MgAl2N (P63/mmc)

MgAl2N was modelled from MgSc2N (P63/mmc; itself a constructed crystal) by replacing Sc by Al.

Method
r2SCAN: meta-GGA DFT (VASP), gave the structure
SevenNet-0: machine-learned potential, relaxed for itself

Computing times, on virtual CPUs of a shared Intel Xeon server
Method | k-points | One run
r2SCAN (VASP) | 15×15×3 | not given
r2SCAN (GPAW) | 15×15×3 | 8 min on 4 CPUs
MVS (VASP) | 15×15×3 | not given
SevenNet-0 | n/a | under 1 s on 1 CPU
One run is the wall time to compute the 8-atom cell from scratch, at fixed geometry with those k-points, plus any analysis of its bands, orbitals and charges, which differs between methods.

In a related crystal, the density of states at E_F still moved on a denser k-mesh. The density of states is a broadened average over interpolated bands, and can be 20% or more from the value at the Fermi level itself.

Structure
data_MgAl2N
_symmetry_space_group_name_H-M 'P63/mmc'
_symmetry_Int_Tables_number 194
_cell_length_a 2.944
_cell_length_b 2.944
_cell_length_c 14.075
_cell_angle_alpha 90
_cell_angle_beta 90
_cell_angle_gamma 120
loop_
_atom_site_label
_atom_site_fract_x
_atom_site_fract_y
_atom_site_fract_z
N1 0 0 0
Mg1 0.3333 0.6667 0.25
Al1 0.6667 0.3333 0.084

Stability
At 0 K, SevenNet-0 finds it unstable, with imaginary vibration in a supercell of 32 atoms (down to 137i cm⁻¹).

Properties
Property | Method and value
Formation energy (eV/atom) | r2SCAN gives −0.441, SevenNet-0 gives −0.297
Volume per atom (Å³) | r2SCAN gives 13.21, SevenNet-0 gives 14.64
Bulk modulus (GPa) | SevenNet-0 gives 83
Density of states at E_F (states/eV per atom) | r2SCAN gives 0.22

It has no band gap in r2SCAN. In GPAW, r2SCAN gives a formation energy of −0.391 eV/atom. RPA@r2SCAN in the program VASP has no result, as it didn't converge within the allowed steps.